Relaxed structures from a DFT study of these cases:
- the reaction In* + 3 HCl(g) + pyridine(g) → In vacancy holding 3 H + InCl3(py)(g) (py = pyridine) at a top In atom (originally bonded to 5 O) on bare bixbyite In2O3(111)
- the reaction InCl3(py)* + 3 H* (on O) → In vacancy holding 3 H + InCl3(py)(g) (py = pyridine) at a top In atom (originally bonded to 5 O) on bare bixbyite In2O3(111)
- the reaction InCl3* + pyridine(g) → InCl3(py)* (py = pyridine) at a top In atom (originally bonded to 5 O) on bare bixbyite In2O3(111)
- the etch reaction 1/2 In2O3(s) + 3 HCl(g) + pyridine(g) → InCl3(py)(g) + 1.5 H2O(g) (py = pyridine) of bulk In2O3 (Ia-3)
- a top In atom (originally bonded to 5 O) carrying 3 Cl (the surface has 3 H on its O atoms) on bare bixbyite In2O3(111)
- a top In atom (originally bonded to 5 O) carrying 3 Cl and 1 py (the surface has 3 H on its O atoms; py = pyridine) on bare bixbyite In2O3(111)

They can include metastable forms and reference structures, such as a clean host or a free molecule. Learned potentials proposed many of the starting structures, and made any amorphous part.

A slab (C5Cl3H8In48NO72), relaxed in r2SCAN+rVV10 with the first 40 atoms held:
137
Lattice="14.3236 0 0 -7.1618 12.4046 0 0 0 27.5" pbc="T T F"
O -0.072 6.263 6
O 1.769 9.211 6
O -1.705 9.331 6
O 3.417 6.011 6.369
O -3.668 6.436 6.37
O 0.243 12.359 6.369
O 10.505 0.03 6.508
O 8.788 2.981 6.468
O 1.933 3.287 6.508
O 5.347 3.3 6.468
O 7.343 6.12 6.468
O 9.039 9.083 6.508
In -0.003 8.268 6.784
In 6.966 1.944 6.857
In 9.152 5.06 6.857
In 5.36 5.396 6.857
In -1.804 5.543 6.966
In 3.259 8.071 6.965
In -1.463 11.191 6.966
In 10.611 2.016 7.104
In 3.6 2.203 7.105
In 1.517 5.307 7.093
In 7.267 8.181 7.105
In -3.327 8.433 7.094
In 1.802 11.065 7.093
In 0.326 2.225 7.333
In -5.4 11.005 7.333
In 5.066 11.575 7.333
O 1.904 0.682 7.372
O 12.775 1.308 7.37
O 6.798 10.41 7.373
O 5.116 0.781 7.595
O 11.085 4.04 7.595
O 5.277 7.579 7.595
O -0.346 4.232 7.854
O 3.665 9.989 7.854
O -3.326 10.585 7.854
O 1.596 7.308 8.069
O -1.633 7.364 8.07
O 0.03 10.133 8.069
O 7.206 2.209 8.964
O 5.469 5.019 8.98
O 8.812 5.169 8.952
O 10.525 1.82 9.225
O 3.524 2.385 9.244
O 7.486 8.196 9.23
O 1.915 4.871 9.326
O 1.979 11.647 9.331
O -3.91 8.303 9.365
O 0.313 1.994 9.468
O -5.6 11.166 9.473
O 5.28 11.691 9.472
In 10.52 3.996 9.745
In 5.359 1.247 9.75
In 12.585 1.365 9.809
In 5.578 7.12 9.778
In 6.849 10.213 9.803
In 2.043 0.858 9.866
In 0.009 4.138 9.974
In 7.197 4.147 9.984
In -3.591 10.34 9.974
In 3.57 10.336 9.966
In 1.734 6.912 10.125
In -2.041 7.443 10.121
In 0.307 10.464 10.109
In 8.727 1.142 10.174
In 3.787 4.303 10.175
In 8.974 6.989 10.178
O -0.332 6.248 10.496
O 1.863 9.018 10.465
O -1.573 9.539 10.484
O -1.949 3.403 10.553
O 5.189 9.041 10.561
O -3.281 12.391 10.61
O 6.832 0.05 10.711
O 10.848 5.889 10.711
O 3.786 6.48 10.731
O 5.605 3.058 11.043
O 8.881 3.229 10.992
O 7.104 6.076 10.998
O 7.134 10.526 11.848
O 1.611 1.005 11.938
O 12.791 1.006 11.888
H 5.657 2.969 12.012
O 0.241 3.962 12.125
O 3.158 4.217 12.124
O -3.854 10.094 12.09
O 3.525 10.657 12.085
O 9.141 0.639 12.227
O 9.211 7.509 12.331
O 1.474 7.003 12.481
In -0.334 6.027 12.65
O -1.915 7.595 12.594
In 2.092 9.102 12.601
In -1.766 9.681 12.615
O 0.361 10.274 12.615
In -1.626 3.014 12.77
In 10.717 6.086 12.838
In 5.334 9.553 12.846
In -3.866 12.242 12.849
In 7.112 0.076 12.861
In 11.087 0.184 12.936
In 3.5 6.136 12.93
In 1.856 2.89 13.027
In 8.622 9.487 12.973
In 8.944 2.845 13.111
In 7.411 6.374 13.078
In 7.171 12.349 13.073
O 3.777 8.19 13.409
O -1.906 11.612 13.398
O -1.961 4.995 13.468
O 8.986 4.983 13.471
O 5.514 5.56 13.531
O 7.144 1.987 13.623
O 10.91 2.243 13.585
O 6.941 8.35 13.597
O 3.402 1.717 13.867
O 5.412 11.458 13.913
O -5.479 11.341 13.954
O 0.014 1.986 14.055
H 5.499 4.989 14.318
Cl 2.151 4.815 14.894
H 0.04 2.003 15.022
In 3.961 2.214 15.731
H 6.952 1.453 16.03
N 5.189 0.408 16.248
C 6.527 0.473 16.211
Cl 5.533 3.885 16.289
H 1.228 11.835 16.346
H -3.666 11.647 16.431
C -2.581 11.633 16.429
C 0.149 11.745 16.364
C -1.86 10.464 16.602
C -0.473 10.519 16.567
H 0.115 9.62 16.704
H -2.382 9.531 16.766
Cl 2.094 1.806 17.128

A slab (C5Cl3H8In48NO72), relaxed in r2SCAN+rVV10 with the first 40 atoms held:
137
Lattice="14.3236 0 0 -7.1618 12.4046 0 0 0 27.5" pbc="T T F"
O -0.072 6.263 6
O 1.769 9.211 6
O -1.705 9.331 6
O 3.417 6.011 6.369
O -3.668 6.436 6.37
O 0.243 12.359 6.369
O 10.505 0.03 6.508
O 8.788 2.981 6.468
O 1.933 3.287 6.508
O 5.347 3.3 6.468
O 7.343 6.12 6.468
O 9.039 9.083 6.508
In -0.003 8.268 6.784
In 6.966 1.944 6.857
In 9.152 5.06 6.857
In 5.36 5.396 6.857
In -1.804 5.543 6.966
In 3.259 8.071 6.965
In -1.463 11.191 6.966
In 10.611 2.016 7.104
In 3.6 2.203 7.105
In 1.517 5.307 7.093
In 7.267 8.181 7.105
In -3.327 8.433 7.094
In 1.802 11.065 7.093
In 0.326 2.225 7.333
In -5.4 11.005 7.333
In 5.066 11.575 7.333
O 1.904 0.682 7.372
O 12.775 1.308 7.37
O 6.798 10.41 7.373
O 5.116 0.781 7.595
O 11.085 4.04 7.595
O 5.277 7.579 7.595
O -0.346 4.232 7.854
O 3.665 9.989 7.854
O -3.326 10.585 7.854
O 1.596 7.308 8.069
O -1.633 7.364 8.07
O 0.03 10.133 8.069
O 7.203 2.21 8.965
O 5.469 5.021 8.98
O 8.812 5.169 8.953
O 10.524 1.82 9.225
O 3.523 2.384 9.244
O 7.486 8.195 9.23
O 1.915 4.872 9.325
O 1.978 11.647 9.33
O -3.91 8.303 9.366
O 0.312 1.994 9.467
O -5.6 11.165 9.473
O 5.28 11.691 9.472
In 10.519 3.996 9.746
In 5.358 1.246 9.751
In 12.584 1.365 9.809
In 5.578 7.12 9.779
In 6.848 10.212 9.803
In 2.042 0.856 9.864
In 0.008 4.138 9.974
In 7.197 4.147 9.986
In -3.591 10.34 9.974
In 3.57 10.336 9.967
In 1.734 6.912 10.125
In -2.042 7.443 10.121
In 0.306 10.465 10.109
In 8.726 1.142 10.174
In 3.786 4.304 10.172
In 8.974 6.988 10.179
O -0.332 6.248 10.494
O 1.861 9.018 10.465
O -1.573 9.539 10.484
O -1.95 3.403 10.554
O 5.188 9.04 10.562
O -3.281 12.39 10.61
O 6.833 0.051 10.713
O 10.848 5.889 10.711
O 3.786 6.481 10.731
O 5.601 3.06 11.042
O 8.879 3.229 10.995
O 7.103 6.076 10.999
O 7.135 10.524 11.849
O 1.61 1.001 11.935
O 12.793 1.005 11.888
H 5.624 2.987 12.012
O 0.242 3.962 12.125
O 3.159 4.216 12.122
O -3.855 10.093 12.089
O 3.525 10.655 12.085
O 9.146 0.638 12.222
O 9.211 7.508 12.331
O 1.475 7 12.483
In -0.336 6.028 12.647
O -1.916 7.595 12.591
In 2.091 9.102 12.601
In -1.767 9.681 12.615
O 0.361 10.273 12.617
In -1.625 3.013 12.772
In 10.717 6.084 12.838
In 5.333 9.551 12.848
In 7.116 0.073 12.863
In 11.088 0.183 12.936
In 3.5 6.136 12.931
In -3.865 12.241 12.85
In 1.856 2.886 13.022
In 8.621 9.486 12.973
In 8.947 2.841 13.117
In 7.412 6.372 13.08
In 7.17 12.347 13.073
O 3.774 8.189 13.412
O -1.905 11.612 13.395
O -1.96 4.995 13.469
O 8.987 4.981 13.472
O 5.514 5.557 13.531
O 7.161 1.972 13.647
O 10.914 2.241 13.587
O 6.941 8.348 13.598
O 3.402 1.718 13.863
O 5.412 11.456 13.912
O -5.479 11.34 13.956
O 0.017 1.985 14.054
H 5.498 4.99 14.321
Cl 2.176 4.796 14.904
H 0.05 2.003 15.021
In 3.94 2.234 15.729
H 6.928 1.408 16.044
C 6.478 0.439 16.224
N 5.139 0.405 16.25
Cl 5.544 3.873 16.292
C -2.66 11.645 16.426
H -3.745 11.683 16.42
C 0.072 11.693 16.384
H 1.153 11.757 16.373
C -1.968 10.458 16.604
C -0.58 10.482 16.581
H -0.012 9.57 16.726
H -2.515 9.539 16.765
Cl 2.062 1.827 17.115

A slab (C5Cl3H8In48NO72), relaxed in r2SCAN+rVV10 with the first 40 atoms held:
137
Lattice="14.3236 0 0 -7.1618 12.4046 0 0 0 27.5" pbc="T T F"
O -0.072 6.263 6
O 1.769 9.211 6
O -1.705 9.331 6
O 3.417 6.011 6.369
O -3.668 6.436 6.37
O 0.243 12.359 6.369
O 10.505 0.03 6.508
O 8.788 2.981 6.468
O 1.933 3.287 6.508
O 5.347 3.3 6.468
O 7.343 6.12 6.468
O 9.039 9.083 6.508
In -0.003 8.268 6.784
In 6.966 1.944 6.857
In 9.152 5.06 6.857
In 5.36 5.396 6.857
In -1.804 5.543 6.966
In 3.259 8.071 6.965
In -1.463 11.191 6.966
In 10.611 2.016 7.104
In 3.6 2.203 7.105
In 1.517 5.307 7.093
In 7.267 8.181 7.105
In -3.327 8.433 7.094
In 1.802 11.065 7.093
In 0.326 2.225 7.333
In -5.4 11.005 7.333
In 5.066 11.575 7.333
O 1.904 0.682 7.372
O 12.775 1.308 7.37
O 6.798 10.41 7.373
O 5.116 0.781 7.595
O 11.085 4.04 7.595
O 5.277 7.579 7.595
O -0.346 4.232 7.854
O 3.665 9.989 7.854
O -3.326 10.585 7.854
O 1.596 7.308 8.069
O -1.633 7.364 8.07
O 0.03 10.133 8.069
O 7.193 2.215 8.979
O 5.465 5.025 8.982
O 8.817 5.16 8.96
O 10.512 1.825 9.227
O 3.526 2.379 9.237
O 7.482 8.197 9.236
O 1.911 4.873 9.315
O 1.98 11.646 9.35
O -3.907 8.309 9.372
O 0.316 1.991 9.466
O -5.592 11.153 9.472
O 5.278 11.682 9.464
In 5.358 1.243 9.749
In 10.543 3.998 9.749
In 12.585 1.362 9.821
In 5.572 7.123 9.783
In 6.854 10.224 9.833
In 2.052 0.848 9.856
In -0.002 4.14 9.974
In 7.19 4.159 9.988
In -3.585 10.342 9.978
In 3.581 10.337 9.975
In 1.735 6.904 10.124
In -2.041 7.45 10.115
In 0.317 10.442 10.101
In 8.726 1.147 10.174
In 3.762 4.293 10.166
In 8.975 6.992 10.179
O -0.331 6.278 10.48
O 1.871 9.007 10.472
O -1.563 9.54 10.499
O -1.942 3.395 10.569
O 5.19 9.041 10.58
O -3.247 12.373 10.59
O 6.853 0.048 10.723
O 10.847 5.896 10.708
O 3.784 6.456 10.741
O 8.876 3.23 11.005
O 7.106 6.08 11.003
O 5.608 3.052 11.051
O 1.684 0.959 11.907
O 12.737 0.95 11.861
O 7.137 10.552 11.878
H 5.346 3.144 11.981
O 0.297 4.044 12.086
O 3.208 4.131 12.149
O -3.837 10.105 12.109
O 3.491 10.664 12.098
O 9.097 0.695 12.285
O 9.22 7.512 12.337
O 1.492 6.973 12.506
In -0.345 6.029 12.631
O -1.915 7.598 12.611
In 2.118 9.058 12.61
In -1.771 9.678 12.629
O 0.374 10.226 12.649
In 10.738 6.094 12.836
In -0.003 12.381 12.837
In -1.498 2.953 12.861
In 3.514 6.084 12.937
In 5.348 9.563 12.866
In -3.863 12.25 12.863
In 11.096 0.167 12.966
In 8.621 9.507 12.982
In 1.801 2.84 13.055
In 9.101 2.896 13.088
In 7.423 6.391 13.078
In 0.012 0.016 13.166
O -1.962 4.972 13.442
O 3.815 8.154 13.392
O -1.869 11.643 13.39
O 8.997 4.984 13.482
O 5.554 5.505 13.515
O 10.964 2.213 13.625
O 6.956 8.35 13.618
O 7.327 1.916 13.774
O 0.052 1.994 13.944
O 5.407 11.432 13.939
O 3.372 1.691 13.955
O -5.464 11.334 13.988
H 5.524 4.977 14.329
H 6.723 2.333 14.412
Cl 2.413 4.776 14.995
In 3.735 2.232 15.854
Cl 5.803 3.474 16.064
H -4.372 11.76 16.119
N 4.676 0.187 16.335
C -3.321 11.547 16.285
H -3.582 9.429 16.376
C -2.868 10.242 16.406
H 6.613 0.856 16.55
C -1.176 12.377 16.509
C -1.511 10.014 16.585
C -0.649 11.103 16.638
H -1.13 9.006 16.697
H 0.414 10.974 16.794
Cl 2.262 2.221 17.656

A slab (C5Cl3H8In48NO72), relaxed in r2SCAN+rVV10 with the first 40 atoms held:
137
Lattice="14.3236 0 0 -7.1618 12.4046 0 0 0 27.5" pbc="T T F"
O -0.072 6.263 6
O 1.769 9.211 6
O -1.705 9.331 6
O 3.417 6.011 6.369
O -3.668 6.436 6.37
O 0.243 12.359 6.369
O 10.505 0.03 6.508
O 8.788 2.981 6.468
O 1.933 3.287 6.508
O 5.347 3.3 6.468
O 7.343 6.12 6.468
O 9.039 9.083 6.508
In -0.003 8.268 6.784
In 6.966 1.944 6.857
In 9.152 5.06 6.857
In 5.36 5.396 6.857
In -1.804 5.543 6.966
In 3.259 8.071 6.965
In -1.463 11.191 6.966
In 10.611 2.016 7.104
In 3.6 2.203 7.105
In 1.517 5.307 7.093
In 7.267 8.181 7.105
In -3.327 8.433 7.094
In 1.802 11.065 7.093
In 0.326 2.225 7.333
In -5.4 11.005 7.333
In 5.066 11.575 7.333
O 1.904 0.682 7.372
O 12.775 1.308 7.37
O 6.798 10.41 7.373
O 5.116 0.781 7.595
O 11.085 4.04 7.595
O 5.277 7.579 7.595
O -0.346 4.232 7.854
O 3.665 9.989 7.854
O -3.326 10.585 7.854
O 1.596 7.308 8.069
O -1.633 7.364 8.07
O 0.03 10.133 8.069
O 7.193 2.215 8.979
O 5.465 5.025 8.982
O 8.817 5.16 8.96
O 10.512 1.825 9.227
O 3.526 2.379 9.237
O 7.482 8.197 9.236
O 1.911 4.873 9.315
O 1.98 11.646 9.35
O -3.907 8.309 9.372
O 0.316 1.991 9.466
O -5.592 11.152 9.472
O 5.278 11.682 9.464
In 5.358 1.243 9.749
In 10.543 3.998 9.749
In 12.585 1.362 9.821
In 5.572 7.123 9.782
In 6.854 10.224 9.833
In 2.052 0.847 9.856
In -0.002 4.14 9.974
In 7.19 4.159 9.988
In -3.585 10.342 9.978
In 3.58 10.337 9.974
In 1.735 6.904 10.124
In -2.042 7.45 10.115
In 0.316 10.442 10.101
In 8.726 1.146 10.174
In 3.762 4.293 10.166
In 8.975 6.992 10.179
O -0.331 6.279 10.481
O 1.871 9.007 10.472
O -1.563 9.54 10.499
O -1.942 3.395 10.569
O 5.189 9.041 10.579
O -3.247 12.373 10.59
O 6.853 0.047 10.723
O 10.847 5.897 10.708
O 3.784 6.456 10.741
O 8.876 3.23 11.006
O 7.106 6.08 11.003
O 5.608 3.052 11.051
O 1.684 0.958 11.907
O 12.737 0.95 11.861
O 7.136 10.551 11.878
H 5.346 3.144 11.981
O 0.297 4.045 12.086
O 3.208 4.131 12.149
O -3.838 10.105 12.109
O 3.491 10.664 12.098
O 9.097 0.695 12.285
O 9.22 7.512 12.337
O 1.492 6.972 12.508
In -0.346 6.03 12.632
O -1.915 7.598 12.613
In 2.118 9.058 12.61
In -1.771 9.678 12.63
O 0.374 10.225 12.649
In 10.738 6.094 12.837
In -0.003 12.381 12.837
In -1.499 2.953 12.861
In 3.515 6.084 12.937
In 5.348 9.563 12.866
In -3.863 12.25 12.864
In 11.096 0.167 12.966
In 8.621 9.507 12.982
In 1.8 2.839 13.054
In 9.101 2.896 13.088
In 7.423 6.391 13.078
In 0.012 0.016 13.166
O -1.963 4.971 13.442
O 3.815 8.154 13.391
O -1.869 11.643 13.39
O 8.997 4.984 13.483
O 5.553 5.504 13.515
O 10.964 2.212 13.625
O 6.955 8.35 13.618
O 7.327 1.915 13.774
O 0.051 1.994 13.944
O 5.407 11.432 13.939
O 3.372 1.691 13.955
O -5.465 11.334 13.987
H 5.524 4.979 14.33
H 6.722 2.333 14.411
Cl 2.417 4.771 14.998
In 3.734 2.237 15.853
Cl 5.804 3.475 16.063
H -4.379 11.768 16.125
N 4.673 0.19 16.336
C -3.328 11.552 16.288
H -3.594 9.434 16.381
C -2.878 10.246 16.409
H 6.611 0.854 16.546
C -1.18 12.377 16.507
C -1.521 10.015 16.585
C -0.656 11.102 16.636
H -1.142 9.006 16.697
H 0.407 10.97 16.79
Cl 2.26 2.222 17.655

A slab (C5Cl3H8In48NO72), relaxed in r2SCAN+rVV10 with the first 40 atoms held:
137
Lattice="14.3236 0 0 -7.1618 12.4046 0 0 0 27.5" pbc="T T F"
O -0.072 6.263 6
O 1.769 9.211 6
O -1.705 9.331 6
O 3.417 6.011 6.369
O -3.668 6.436 6.37
O 0.243 12.359 6.369
O 10.505 0.03 6.508
O 8.788 2.981 6.468
O 1.933 3.287 6.508
O 5.347 3.3 6.468
O 7.343 6.12 6.468
O 9.039 9.083 6.508
In -0.003 8.268 6.784
In 6.966 1.944 6.857
In 9.152 5.06 6.857
In 5.36 5.396 6.857
In -1.804 5.543 6.966
In 3.259 8.071 6.965
In -1.463 11.191 6.966
In 10.611 2.016 7.104
In 3.6 2.203 7.105
In 1.517 5.307 7.093
In 7.267 8.181 7.105
In -3.327 8.433 7.094
In 1.802 11.065 7.093
In 0.326 2.225 7.333
In -5.4 11.005 7.333
In 5.066 11.575 7.333
O 1.904 0.682 7.372
O 12.775 1.308 7.37
O 6.798 10.41 7.373
O 5.116 0.781 7.595
O 11.085 4.04 7.595
O 5.277 7.579 7.595
O -0.346 4.232 7.854
O 3.665 9.989 7.854
O -3.326 10.585 7.854
O 1.596 7.308 8.069
O -1.633 7.364 8.07
O 0.03 10.133 8.069
O 7.251 2.199 8.933
O 5.416 5.062 8.978
O 8.8 5.139 8.954
O 10.528 1.807 9.229
O 3.469 2.391 9.244
O 7.47 8.198 9.236
O 1.96 4.865 9.416
O -3.931 8.294 9.354
O 1.976 11.635 9.361
O 0.303 1.989 9.476
O -5.599 11.151 9.466
O 5.273 11.674 9.466
In 10.533 3.986 9.741
In 2.05 0.843 9.839
In 5.346 1.331 9.775
In 12.58 1.355 9.836
In 5.569 7.096 9.778
In 6.845 10.216 9.786
In 0.013 4.146 9.983
In 7.135 4.116 9.967
In -3.592 10.346 9.955
In 3.561 10.327 9.96
In 1.763 6.906 10.13
In -2.056 7.439 10.106
In 0.292 10.437 10.108
In 8.718 1.137 10.161
In 8.967 6.967 10.151
In 3.822 4.228 10.346
O -1.615 9.525 10.447
O -0.313 6.294 10.491
O 1.895 8.989 10.5
O -1.937 3.399 10.581
O 5.172 9.02 10.574
O -3.258 12.381 10.602
O 6.83 0.077 10.662
O 10.842 5.884 10.707
O 3.801 6.448 10.844
O 5.587 3.087 11.031
O 8.888 3.211 10.971
O 7.118 6.064 10.973
O 7.114 10.588 11.83
O 1.635 0.942 11.899
O 12.671 0.944 11.891
O 0.28 4.064 12.12
O -3.873 10.089 12.081
O 3.499 10.656 12.083
O 9.212 7.501 12.341
O 9.04 0.671 12.353
O 3.14 4.178 12.393
O 0.273 10.295 12.39
H 6.405 2.564 12.544
In -0.353 6.067 12.63
O 1.487 7.063 12.59
O -1.932 7.599 12.592
In -1.804 9.677 12.583
In 2.031 9.178 12.668
In 5.346 9.621 12.748
In 7.045 0.033 12.77
In 10.722 6.08 12.833
In -3.895 12.2 12.841
In -1.56 2.971 12.85
In 8.588 9.495 12.93
In 11.028 0.164 13.024
In 1.738 2.77 13.033
In 9.003 2.879 13.04
In 3.486 6.163 12.965
In 7.417 6.373 13.029
In 14.293 0.016 13.136
O 6.947 2.171 13.286
H 5.495 4.605 13.352
O -1.914 11.614 13.418
O -1.967 4.99 13.458
O 8.97 4.971 13.481
O 6.883 8.34 13.47
O 10.889 2.237 13.621
O 5.523 5.553 13.551
O 3.816 8.244 13.611
O 0.003 1.997 13.947
O 3.324 1.631 13.962
H 4.17 2.091 13.998
O -5.522 11.313 13.953
O 5.379 11.419 13.962
Cl 1.91 10.185 15.093
Cl 2.775 5.905 15.472
In 3.497 8.3 15.729
H 5.84 10.393 16
N 5.694 8.331 16.154
C 6.385 9.478 16.209
H 5.718 6.267 16.274
C 6.325 7.163 16.341
C 7.749 9.496 16.458
H 8.274 10.442 16.459
C 7.684 7.103 16.591
H 8.159 6.141 16.739
C 8.406 8.29 16.654
H 9.47 8.273 16.857
Cl 2.972 8.52 18.016

A molecule (C5Cl3H5InN), relaxed in r2SCAN+rVV10:
15
C5Cl3H5InN
In 2.459 -1.087 0.442
Cl 3.595 0.74 1.35
Cl 3.033 -1.657 -1.753
Cl 1.871 -2.779 1.946
N 0.414 -0.221 0.063
C 0.149 0.391 -1.099
C -1.077 0.981 -1.346
C -2.054 0.933 -0.361
C -1.773 0.295 0.84
C -0.524 -0.272 1.017
H 0.946 0.385 -1.834
H -1.257 1.465 -2.296
H -3.023 1.386 -0.527
H -2.507 0.233 1.631
H -0.251 -0.795 1.927
